Relaxed structures from a DFT study of the Σ33 (554)[1-10] symmetric tilt grain boundary in bcc Nb

They can include metastable forms and reference structures, such as a clean host or a free molecule. Learned potentials proposed many of the starting structures, and made any amorphous part.

One form of the boundary (Nb64), relaxed in r2SCAN:
64
Lattice="4.6718 0 0 -2.3359 9.4884 0 0 0 26.218" pbc="T T T"
Nb 1.168 6.249 0.028
Nb 1.168 0.749 0.485
Nb -1.168 4.778 0.77
Nb 1.168 8.832 1.297
Nb 1.168 3.276 1.646
Nb -1.168 7.395 2.068
Nb 3.504 1.862 2.625
Nb 1.168 5.935 2.823
Nb 1.168 0.387 3.321
Nb 3.504 4.536 3.401
Nb 1.168 8.468 4.309
Nb 1.168 2.895 4.454
Nb -1.168 6.959 4.78
Nb 3.504 3.944 5.795
Nb 1.168 5.505 5.935
Nb 1.168 0.004 5.954
Nb 3.504 1.287 6.481
Nb -1.168 6.74 7.328
Nb 1.168 2.697 7.408
Nb 1.168 8.208 7.675
Nb 3.504 4.101 8.387
Nb 1.168 0.117 8.664
Nb 1.168 5.545 9.062
Nb 3.504 1.519 9.478
Nb -1.168 7.029 9.933
Nb 1.168 2.939 10.344
Nb 1.168 8.458 10.689
Nb 3.504 4.421 11.121
Nb 1.168 0.37 11.506
Nb 1.168 5.874 11.925
Nb 3.504 1.794 12.349
Nb -1.168 7.334 12.738
Nb 1.168 3.24 13.137
Nb 1.168 8.739 13.594
Nb 3.504 4.711 13.879
Nb 1.168 0.656 14.406
Nb 1.168 6.212 14.755
Nb 3.504 2.094 15.177
Nb -1.168 7.627 15.734
Nb 1.168 3.553 15.932
Nb 1.168 9.102 16.43
Nb -1.168 4.952 16.51
Nb 1.168 1.02 17.419
Nb 1.168 6.594 17.563
Nb 3.504 2.529 17.889
Nb -1.168 5.545 18.904
Nb 1.168 3.983 19.044
Nb 1.168 9.485 19.063
Nb -1.168 8.201 19.59
Nb 3.504 2.749 20.437
Nb 1.168 6.792 20.517
Nb 1.168 1.28 20.784
Nb -1.168 5.387 21.496
Nb 1.168 9.372 21.773
Nb 1.168 3.943 22.171
Nb -1.168 7.969 22.587
Nb 3.504 2.46 23.042
Nb 1.168 6.549 23.453
Nb 1.168 1.031 23.798
Nb -1.168 5.068 24.23
Nb 1.168 9.118 24.615
Nb 1.168 3.615 25.034
Nb -1.168 7.695 25.458
Nb 3.504 2.155 25.847

One form of the boundary (Nb62), relaxed in r2SCAN:
62
Lattice="4.6718 0 0 -2.3359 9.4884 0 0 0 25.4079" pbc="T T T"
Nb 0 7.886 -0.002
Nb 0 2.37 0.392
Nb 2.336 6.456 0.823
Nb 2.336 0.924 1.199
Nb 0 4.998 1.543
Nb 2.336 9.002 2.06
Nb 2.336 3.523 2.446
Nb 0 7.588 2.847
Nb 0 2.081 3.133
Nb 2.336 6.188 3.83
Nb 2.336 0.683 4.133
Nb 0 4.716 4.16
Nb 2.336 8.76 5.051
Nb 2.336 3.501 5.58
Nb 0 7.475 5.556
Nb 0 1.94 5.726
Nb 0 4.954 6.725
Nb 2.336 0.892 7.06
Nb 2.336 6.458 7.2
Nb 0 2.538 8.12
Nb 0 7.868 8.189
Nb 2.336 3.941 8.686
Nb 2.336 9.343 8.879
Nb 0 5.388 9.461
Nb 2.336 1.276 9.849
Nb 2.336 6.833 10.227
Nb 0 2.766 10.744
Nb 0 8.248 11.018
Nb 2.336 4.222 11.505
Nb 0 0.155 11.87
Nb 0 5.693 12.286
Nb 2.336 1.603 12.702
Nb 2.336 7.119 13.096
Nb 0 3.032 13.527
Nb 0 8.565 13.903
Nb 2.336 4.49 14.247
Nb 0 0.486 14.764
Nb 0 5.966 15.15
Nb 2.336 1.9 15.55
Nb 2.336 7.407 15.837
Nb 0 3.3 16.534
Nb 0 8.805 16.837
Nb 2.336 4.773 16.864
Nb 0 0.729 17.755
Nb 2.336 2.013 18.26
Nb 0 5.987 18.284
Nb 2.336 7.549 18.43
Nb 2.336 4.534 19.429
Nb 0 8.596 19.764
Nb 0 3.03 19.904
Nb 2.336 6.951 20.824
Nb 2.336 1.62 20.893
Nb 0 5.548 21.39
Nb 0 0.145 21.583
Nb 2.336 4.1 22.165
Nb 0 8.213 22.553
Nb 0 2.655 22.931
Nb 2.336 6.722 23.448
Nb 2.336 1.24 23.722
Nb 0 5.266 24.209
Nb 2.336 9.333 24.574
Nb 2.336 3.795 24.99

One form of the boundary (Nb62), relaxed in r2SCAN:
62
Lattice="4.6718 0 0 -2.3359 9.4884 0 0 0 25.4077" pbc="T T T"
Nb 2.336 8.565 0.077
Nb 2.336 3.032 0.453
Nb 0 7.119 0.884
Nb 0 1.603 1.278
Nb 2.336 5.693 1.695
Nb 2.336 0.155 2.11
Nb 0 4.222 2.474
Nb 2.336 8.248 2.962
Nb 2.336 2.766 3.236
Nb 0 6.833 3.753
Nb 0 1.276 4.131
Nb 2.336 5.388 4.519
Nb 0 9.344 5.101
Nb 0 3.941 5.294
Nb 2.336 7.868 5.791
Nb 2.336 2.538 5.859
Nb 0 6.458 6.78
Nb 0 0.892 6.92
Nb 2.336 4.954 7.255
Nb 2.336 1.94 8.254
Nb 0 3.501 8.4
Nb 2.336 7.475 8.423
Nb 0 8.76 8.929
Nb 0 0.684 9.847
Nb 2.336 4.716 9.82
Nb 0 6.188 10.15
Nb 2.336 2.081 10.846
Nb 2.336 7.588 11.133
Nb 0 3.523 11.534
Nb 0 9.002 11.919
Nb 2.336 4.998 12.437
Nb 0 0.924 12.781
Nb 0 6.456 13.157
Nb 2.336 2.369 13.588
Nb 2.336 7.886 13.982
Nb 0 3.795 14.398
Nb 0 9.333 14.814
Nb 2.336 5.266 15.178
Nb 0 1.24 15.666
Nb 0 6.722 15.94
Nb 2.336 2.655 16.457
Nb 2.336 8.213 16.835
Nb 0 4.1 17.223
Nb 2.336 0.145 17.805
Nb 2.336 5.548 17.998
Nb 0 1.62 18.495
Nb 0 6.951 18.563
Nb 2.336 3.03 19.484
Nb 2.336 8.596 19.624
Nb 0 4.534 19.959
Nb 0 7.549 20.957
Nb 0 2.013 21.127
Nb 2.336 5.987 21.104
Nb 2.336 0.729 21.632
Nb 0 4.773 22.524
Nb 2.336 8.805 22.551
Nb 2.336 3.3 22.854
Nb 0 7.407 23.55
Nb 0 1.9 23.837
Nb 2.336 5.966 24.238
Nb 2.336 0.486 24.623
Nb 0 4.491 25.141

One form of the boundary (Nb62), relaxed in r2SCAN:
62
Lattice="4.6718 0 0 -2.3359 9.4884 0 0 0 25.4083" pbc="T T T"
Nb 1.168 5.668 0.001
Nb 1.168 0.254 0.345
Nb 3.504 4.258 0.862
Nb 1.168 8.267 1.248
Nb 1.168 2.844 1.648
Nb -1.168 6.826 1.935
Nb 3.504 1.444 2.632
Nb 1.168 5.428 2.935
Nb -1.168 9.46 2.962
Nb 3.504 4.016 3.853
Nb 1.168 2.731 4.359
Nb 1.168 8.246 4.382
Nb -1.168 6.684 4.528
Nb 1.168 0.21 5.527
Nb 1.168 5.636 5.862
Nb 3.504 1.714 6.002
Nb -1.168 7.281 6.923
Nb 1.168 3.124 6.991
Nb 1.168 8.685 7.488
Nb 3.504 4.599 7.682
Nb 1.168 0.644 8.263
Nb 1.168 6.019 8.651
Nb 3.504 2.088 9.029
Nb -1.168 7.51 9.546
Nb 1.168 3.504 9.82
Nb 1.168 8.966 10.308
Nb -1.168 4.899 10.672
Nb 1.168 0.949 11.088
Nb 1.168 6.346 11.504
Nb 3.504 2.374 11.898
Nb -1.168 7.776 12.329
Nb 1.168 3.82 12.705
Nb 1.168 9.234 13.049
Nb -1.168 5.23 13.566
Nb 1.168 1.221 13.952
Nb 1.168 6.644 14.353
Nb 3.504 2.662 14.64
Nb -1.168 8.044 15.336
Nb 1.168 4.06 15.639
Nb 3.504 0.028 15.666
Nb -1.168 5.473 16.557
Nb 1.168 1.243 17.086
Nb 1.168 6.757 17.063
Nb 3.504 2.804 17.232
Nb 1.168 9.278 18.231
Nb 1.168 3.852 18.566
Nb -1.168 7.774 18.706
Nb 3.504 2.207 19.627
Nb 1.168 6.364 19.695
Nb 1.168 0.804 20.192
Nb -1.168 4.889 20.386
Nb 1.168 8.845 20.967
Nb 1.168 3.469 21.355
Nb -1.168 7.4 21.733
Nb 3.504 1.979 22.25
Nb 1.168 5.985 22.525
Nb 1.168 0.523 23.012
Nb 3.504 4.59 23.376
Nb 1.168 8.54 23.792
Nb 1.168 3.142 24.209
Nb -1.168 7.114 24.602
Nb 3.504 1.712 25.033

One form of the boundary (Nb122), relaxed in r2SCAN:
122
Lattice="9.3435 0 0 2.3359 9.4884 0 0 0 25.0756" pbc="T T T"
Nb 2.299 7.152 0.114
Nb 2.33 1.664 0.417
Nb 6.923 1.658 0.389
Nb 4.66 5.748 0.837
Nb 9.272 5.755 0.875
Nb 4.634 0.247 1.184
Nb 9.293 0.219 1.261
Nb 6.931 4.263 1.621
Nb 2.324 4.272 1.659
Nb 4.648 8.334 2.09
Nb 9.28 8.314 2.093
Nb 4.636 2.818 2.409
Nb 9.29 2.823 2.387
Nb 2.3 6.887 2.92
Nb 6.959 6.894 2.87
Nb 2.348 1.386 3.262
Nb 6.904 1.363 3.261
Nb 4.642 5.426 3.651
Nb 9.29 5.469 3.684
Nb 11.631 9.403 4.145
Nb 6.966 9.487 4.171
Nb 6.902 3.948 4.449
Nb 2.354 3.978 4.472
Nb 4.665 8.012 4.93
Nb 9.287 2.612 4.981
Nb 9.272 8 4.955
Nb 4.636 2.501 5.386
Nb 6.98 6.596 5.755
Nb 2.288 6.558 5.854
Nb 2.261 1.031 6.062
Nb 6.998 1.005 6.095
Nb 4.65 5.151 6.319
Nb 9.287 5.101 6.407
Nb 6.975 9.375 7.192
Nb 9.31 2.196 7.44
Nb 2.41 3.574 7.41
Nb 6.89 3.578 7.395
Nb 4.763 7.635 7.608
Nb 9.195 7.627 7.647
Nb 2.324 8.854 7.876
Nb 4.68 4.718 8.805
Nb 7.075 0.732 8.929
Nb 2.299 0.772 8.886
Nb 9.33 4.768 8.948
Nb 6.978 6.249 8.86
Nb 2.359 6.207 9.091
Nb 4.706 2.023 9.496
Nb 9.392 2.088 9.978
Nb 4.611 7.592 10.189
Nb 9.461 7.564 10.228
Nb 2.415 3.505 10.497
Nb 6.987 3.48 10.473
Nb 7.044 8.955 10.615
Nb 2.378 9.009 10.987
Nb 4.714 4.913 11.409
Nb 9.387 4.942 11.512
Nb 2.436 0.911 11.74
Nb 6.995 0.894 11.76
Nb 7.034 6.375 12.021
Nb 2.395 6.386 12.175
Nb 4.717 2.295 12.533
Nb 9.38 2.337 12.652
Nb 4.757 7.831 12.927
Nb 9.349 7.825 12.955
Nb 2.408 3.734 13.412
Nb 7.02 3.741 13.375
Nb 7.045 9.241 13.721
Nb 2.386 9.269 13.799
Nb 4.748 5.225 14.159
Nb 9.355 5.217 14.197
Nb 2.399 1.174 14.63
Nb 7.031 1.155 14.627
Nb 2.39 6.666 14.925
Nb 7.043 6.671 14.947
Nb 4.72 2.594 15.408
Nb 9.379 2.601 15.458
Nb 4.775 8.125 15.798
Nb 9.331 8.103 15.8
Nb 2.389 4.019 16.221
Nb 7.038 4.063 16.189
Nb 4.713 0.002 16.709
Nb 0.049 0.086 16.683
Nb 4.777 5.541 16.987
Nb 9.325 5.511 17.01
Nb 2.408 1.488 17.493
Nb 7.014 1.476 17.468
Nb 2.392 6.876 17.519
Nb 7.044 6.987 17.924
Nb 4.699 2.893 18.292
Nb 9.391 2.931 18.392
Nb 4.681 8.483 18.633
Nb 9.418 8.458 18.6
Nb 7.03 4.337 18.857
Nb 2.393 4.388 18.945
Nb 4.704 0.114 19.729
Nb 4.789 5.91 19.933
Nb 9.269 5.915 19.948
Nb 2.369 7.292 19.977
Nb 6.917 1.853 20.146
Nb 2.484 1.861 20.185
Nb 9.355 0.634 20.414
Nb 7 4.77 21.343
Nb 4.702 3.239 21.398
Nb 9.381 8.716 21.424
Nb 2.349 4.721 21.485
Nb 4.604 8.756 21.466
Nb 9.32 3.281 21.629
Nb 6.973 7.466 22.034
Nb 2.288 7.4 22.516
Nb 7.069 1.896 22.726
Nb 2.218 1.925 22.766
Nb 4.693 6.009 23.011
Nb 9.264 5.984 23.035
Nb 4.635 0.533 23.153
Nb 9.301 0.479 23.525
Nb 6.966 4.576 23.947
Nb 2.292 4.547 24.049
Nb 4.684 8.594 24.298
Nb 9.243 8.577 24.278
Nb 4.645 3.113 24.559
Nb 9.284 3.102 24.713
Nb 6.962 7.193 25.071

One form of the boundary (Nb122), relaxed in r2SCAN:
122
Lattice="9.3435 0 0 2.3359 9.4884 0 0 0 25.0426" pbc="T T T"
Nb 4.74 8.411 0.011
Nb 9.305 8.379 0.014
Nb 4.695 2.878 0.38
Nb 9.346 2.874 0.399
Nb 2.351 6.949 0.836
Nb 7.022 6.933 0.815
Nb 6.953 1.445 1.217
Nb 2.417 1.461 1.217
Nb 4.711 5.515 1.588
Nb 9.328 5.502 1.613
Nb 0.01 0.034 2.004
Nb 4.686 0.038 2.102
Nb 2.384 4.034 2.409
Nb 6.98 4.012 2.421
Nb 4.723 8.129 2.866
Nb 9.318 8.09 2.87
Nb 9.347 2.609 3.151
Nb 4.685 2.575 3.371
Nb 7.026 6.649 3.692
Nb 2.335 6.676 3.65
Nb 2.365 1.134 4.081
Nb 6.999 1.115 4.075
Nb 9.346 5.214 4.35
Nb 4.686 5.284 4.25
Nb 2.345 9.223 4.945
Nb 7.011 9.237 5.191
Nb 2.44 3.692 5.264
Nb 6.908 3.683 5.271
Nb 4.674 7.744 5.614
Nb 9.35 7.729 5.6
Nb 9.345 2.398 5.74
Nb 4.664 4.784 6.735
Nb 6.984 6.319 6.749
Nb 2.266 0.801 6.827
Nb 7.06 0.782 6.809
Nb 2.351 6.322 6.774
Nb 9.345 4.834 6.953
Nb 4.662 2.044 7.352
Nb 9.325 1.997 8.174
Nb 4.68 7.543 8.187
Nb 9.3 7.521 8.177
Nb 2.384 3.5 8.304
Nb 6.937 3.481 8.297
Nb 6.987 8.982 8.605
Nb 2.32 8.827 8.823
Nb 4.662 4.874 9.329
Nb 9.324 4.867 9.506
Nb 6.923 0.834 9.638
Nb 2.389 0.859 9.647
Nb 2.332 6.34 10.017
Nb 6.983 6.31 9.965
Nb 4.656 2.289 10.442
Nb 9.326 2.248 10.701
Nb 4.691 7.766 10.886
Nb 9.295 7.757 10.881
Nb 2.37 3.72 11.311
Nb 6.943 3.685 11.305
Nb 6.992 9.198 11.633
Nb 2.322 9.146 11.723
Nb 4.68 5.177 12.108
Nb 9.305 5.176 12.151
Nb 2.374 1.109 12.535
Nb 6.939 1.077 12.532
Nb 2.334 6.614 12.92
Nb 6.984 6.61 12.902
Nb 4.657 2.556 13.336
Nb 9.328 2.539 13.357
Nb 4.727 8.043 13.738
Nb 9.262 8.027 13.739
Nb 2.351 3.986 14.135
Nb 6.969 3.974 14.11
Nb 11.669 9.455 14.525
Nb 6.993 9.451 14.623
Nb 4.699 5.476 14.942
Nb 9.295 5.455 14.93
Nb 2.362 1.399 15.391
Nb 6.956 1.359 15.387
Nb 2.332 6.879 15.672
Nb 6.995 6.914 15.892
Nb 4.653 2.839 16.213
Nb 9.345 2.812 16.172
Nb 4.681 8.373 16.596
Nb 9.315 8.354 16.602
Nb 6.994 4.204 16.771
Nb 2.333 4.274 16.871
Nb 9.335 0.266 17.466
Nb 4.668 0.251 17.712
Nb 4.771 5.805 17.793
Nb 9.239 5.797 17.785
Nb 7.005 1.745 18.135
Nb 2.329 1.76 18.121
Nb 2.334 7.09 18.261
Nb 4.695 3.169 19.27
Nb 9.328 3.166 19.295
Nb 7.016 4.704 19.257
Nb 4.619 8.706 19.33
Nb 9.413 8.687 19.348
Nb 2.334 4.655 19.474
Nb 7.018 7.444 19.873
Nb 6.999 1.946 20.709
Nb 2.379 1.968 20.698
Nb 2.355 7.491 20.695
Nb 4.742 6.008 20.819
Nb 9.296 5.988 20.825
Nb 4.693 0.507 21.126
Nb 9.36 0.661 21.344
Nb 7.017 4.614 21.85
Nb 2.355 4.622 22.028
Nb 9.29 8.63 22.169
Nb 4.757 8.654 22.159
Nb 9.347 3.148 22.538
Nb 4.697 3.179 22.487
Nb 7.024 7.2 22.963
Nb 2.354 7.24 23.223
Nb 2.385 1.731 23.402
Nb 6.989 1.723 23.407
Nb 4.736 5.803 23.826
Nb 9.309 5.768 23.832
Nb 4.687 0.291 24.154
Nb 9.357 0.343 24.244
Nb 7 4.312 24.63
Nb 2.374 4.313 24.673

One form of the boundary (Nb124), relaxed in r2SCAN:
124
Lattice="9.3435 0 0 -2.3359 9.4884 0 0 0 25.4397" pbc="T T T"
Nb -0.293 5.622 0.041
Nb 4.287 5.628 0.056
Nb 4.326 0.142 0.401
Nb 8.956 0.168 0.471
Nb 6.62 4.178 0.825
Nb 2.044 4.185 0.891
Nb -0.283 8.185 1.239
Nb 4.228 8.234 1.288
Nb 4.32 2.735 1.675
Nb -0.348 2.785 1.668
Nb 6.628 6.752 2.036
Nb 2.018 6.76 2.148
Nb 2.07 1.3 2.476
Nb 6.539 1.339 2.493
Nb 4.3 5.336 2.904
Nb -0.314 5.352 2.873
Nb 6.623 9.386 3.095
Nb 1.999 9.367 3.42
Nb 6.622 3.91 3.725
Nb 2.076 3.858 3.774
Nb -0.3 7.889 4.046
Nb 4.244 7.956 4.186
Nb -0.367 2.514 4.354
Nb 4.33 2.392 4.752
Nb 6.69 6.461 4.924
Nb 2.057 6.469 5.144
Nb 2.066 0.959 5.302
Nb 6.622 1.097 5.434
Nb -0.28 5.026 5.578
Nb 4.382 5.12 5.585
Nb 6.622 9.158 5.623
Nb 2.172 9.126 6.6
Nb 6.812 3.638 6.733
Nb -0.123 7.603 6.713
Nb 2.341 3.575 6.761
Nb -0.126 2.23 6.943
Nb 4.583 7.677 7.008
Nb -2.127 8.914 7.992
Nb 0.201 4.844 8.126
Nb 4.796 4.859 8.073
Nb 2.541 0.883 8.19
Nb 7.198 0.795 8.332
Nb 2.521 6.347 8.368
Nb 7.238 6.172 8.646
Nb 4.933 2.131 8.753
Nb 0.387 2.201 9.441
Nb 0.31 7.667 9.448
Nb 5.011 7.574 9.688
Nb 2.684 3.615 9.846
Nb 7.256 3.586 9.801
Nb 2.688 9.051 10.018
Nb -1.954 9.054 10.554
Nb 4.972 4.976 10.762
Nb 0.347 5.07 10.762
Nb 2.793 0.998 11.108
Nb 7.28 1.025 11.132
Nb 2.669 6.468 11.435
Nb 7.354 6.415 11.603
Nb 4.994 2.428 11.895
Nb 0.381 2.468 12.036
Nb 0.446 7.889 12.326
Nb 4.963 7.903 12.398
Nb 2.721 3.86 12.776
Nb 7.301 3.866 12.761
Nb 2.682 9.346 13.121
Nb -1.949 9.321 13.191
Nb 0.387 5.31 13.545
Nb 4.963 5.303 13.611
Nb 2.779 1.254 14.008
Nb 7.29 1.303 13.959
Nb 7.356 6.703 14.387
Nb 2.687 6.754 14.395
Nb 0.38 2.737 14.756
Nb 4.989 2.728 14.868
Nb 0.469 8.149 15.213
Nb 4.938 8.188 15.196
Nb 7.321 4.136 15.593
Nb 2.707 4.153 15.624
Nb 0.385 0.103 15.815
Nb 5.009 0.121 16.14
Nb 0.386 5.579 16.445
Nb 4.932 5.631 16.494
Nb 7.308 1.6 16.766
Nb 2.764 1.532 16.906
Nb 7.375 6.975 17.074
Nb 2.678 7.096 17.472
Nb 0.318 3.027 17.644
Nb 4.951 3.02 17.864
Nb 4.942 8.529 18.022
Nb 0.386 8.392 18.153
Nb 0.386 0.331 18.342
Nb 2.626 4.368 18.305
Nb 7.288 4.463 18.297
Nb 4.836 0.362 19.32
Nb 7.131 1.885 19.433
Nb 0.196 5.85 19.453
Nb 4.666 5.914 19.481
Nb 2.425 1.811 19.728
Nb 7.134 7.258 19.663
Nb 9.134 0.575 20.712
Nb 2.212 4.629 20.793
Nb 6.807 4.645 20.846
Nb 4.467 8.605 20.91
Nb 4.486 3.142 21.088
Nb -0.191 8.693 21.052
Nb -0.231 3.316 21.366
Nb 2.075 7.357 21.473
Nb 6.698 1.821 22.168
Nb 6.62 7.287 22.161
Nb 1.997 1.915 22.408
Nb -0.249 5.902 22.521
Nb 4.323 5.874 22.566
Nb 4.32 0.437 22.738
Nb 8.961 0.434 23.274
Nb 6.66 4.418 23.482
Nb 2.036 4.512 23.481
Nb 4.215 8.49 23.828
Nb -0.272 8.464 23.852
Nb 4.339 3.02 24.155
Nb -0.346 3.073 24.323
Nb 2.013 7.061 24.615
Nb 6.627 7.021 24.756
Nb 6.562 1.599 25.046
Nb 2.044 1.585 25.118

The cleaved cell (Nb62), relaxed in r2SCAN:
62
Lattice="4.6718 0 0 -2.3359 9.4884 0 0 0 38.4079" pbc="T T F"
Nb 0.002 5.151 7.131
Nb 2.338 1.088 7.483
Nb 2.338 6.599 7.687
Nb 0.002 2.553 8.027
Nb 0.002 7.925 8.44
Nb 2.338 3.94 8.744
Nb 2.338 9.476 9.083
Nb 0.002 5.382 9.687
Nb 2.338 1.36 10.042
Nb 2.338 6.826 10.424
Nb 0.002 2.775 10.82
Nb 0.002 8.269 11.198
Nb 2.338 4.193 11.657
Nb 0.002 0.191 12.034
Nb 0.002 5.665 12.439
Nb 2.338 1.614 12.86
Nb 2.338 7.073 13.234
Nb 0.002 3.017 13.669
Nb 0.002 8.533 14.028
Nb 2.338 4.458 14.417
Nb 0.002 0.467 14.904
Nb 0.002 5.94 15.332
Nb 2.338 1.873 15.713
Nb 2.338 7.384 15.991
Nb 0.002 3.275 16.699
Nb 2.338 4.748 17.028
Nb 0.002 8.777 16.978
Nb 0.002 0.701 17.892
Nb 2.338 1.981 18.41
Nb 0.002 5.976 18.427
Nb 2.338 7.536 18.583
Nb 2.338 4.519 19.587
Nb 0.002 8.586 19.921
Nb 0.002 3.026 20.047
Nb 2.338 6.945 20.977
Nb 2.338 1.616 21.051
Nb 0.002 5.541 21.53
Nb 0.002 0.139 21.753
Nb 2.338 4.091 22.302
Nb 0.002 8.21 22.699
Nb 0.002 2.659 23.062
Nb 2.338 6.71 23.601
Nb 2.338 1.243 23.888
Nb 0.002 5.237 24.371
Nb 2.338 9.33 24.741
Nb 2.338 3.787 25.148
Nb 0.002 7.89 25.54
Nb 0.002 2.4 25.98
Nb 2.338 6.448 26.359
Nb 2.338 0.958 26.76
Nb 0.002 5.011 27.168
Nb 2.338 9.031 27.591
Nb 2.338 3.569 27.973
Nb 0.002 7.603 28.336
Nb 0.002 2.13 28.73
Nb 2.338 6.218 29.286
Nb 2.338 0.682 29.675
Nb 0.002 4.673 29.945
Nb 2.338 8.778 30.381
Nb 2.338 3.36 30.711
Nb 0.002 7.319 30.894
Nb 0.002 1.9 31.277

The cleaved cell (Nb62), relaxed in r2SCAN:
62
Lattice="4.6718 0 0 -2.3359 9.4884 0 0 0 38.4079" pbc="T T F"
Nb 2.338 0.654 6.757
Nb 0.002 2.167 7.338
Nb 0.002 7.655 7.679
Nb 2.338 3.547 8.035
Nb 2.338 9.121 8.391
Nb 0.002 5.049 8.799
Nb 2.338 1.004 9.304
Nb 2.338 6.513 9.481
Nb 0.002 2.486 10.039
Nb 0.002 7.91 10.382
Nb 2.338 3.953 10.797
Nb 2.338 9.328 11.267
Nb 0.002 5.384 11.598
Nb 2.338 1.328 12.02
Nb 2.338 6.773 12.454
Nb 0.002 2.778 12.829
Nb 0.002 8.23 13.229
Nb 2.338 4.189 13.666
Nb 0.002 0.175 14.064
Nb 0.002 5.646 14.465
Nb 2.338 1.614 14.892
Nb 2.338 7.084 15.274
Nb 0.002 3.04 15.713
Nb 0.002 8.553 16.091
Nb 2.338 4.481 16.457
Nb 0.002 0.493 16.933
Nb 0.002 5.955 17.368
Nb 2.338 1.897 17.73
Nb 2.338 7.419 18.016
Nb 0.002 3.293 18.737
Nb 2.338 4.77 19.048
Nb 0.002 8.808 19.013
Nb 0.002 0.728 19.946
Nb 2.338 2.01 20.452
Nb 0.002 5.994 20.477
Nb 2.338 7.554 20.614
Nb 2.338 4.53 21.607
Nb 0.002 8.595 21.959
Nb 0.002 3.025 22.087
Nb 2.338 6.949 23.001
Nb 2.338 1.604 23.089
Nb 0.002 5.538 23.555
Nb 0.002 0.12 23.811
Nb 2.338 4.073 24.334
Nb 0.002 8.187 24.765
Nb 0.002 2.619 25.11
Nb 2.338 6.702 25.642
Nb 2.338 1.215 25.923
Nb 0.002 5.211 26.373
Nb 2.338 9.325 26.803
Nb 2.338 3.729 27.124
Nb 0.002 7.89 27.601
Nb 0.002 2.327 28.028
Nb 2.338 6.418 28.365
Nb 2.338 0.947 28.933
Nb 0.002 4.927 29.078
Nb 2.338 8.992 29.631
Nb 2.338 3.559 29.997
Nb 0.002 7.477 30.352
Nb 0.002 2.137 30.751
Nb 2.338 6.092 31.049
Nb 0.002 4.582 31.651
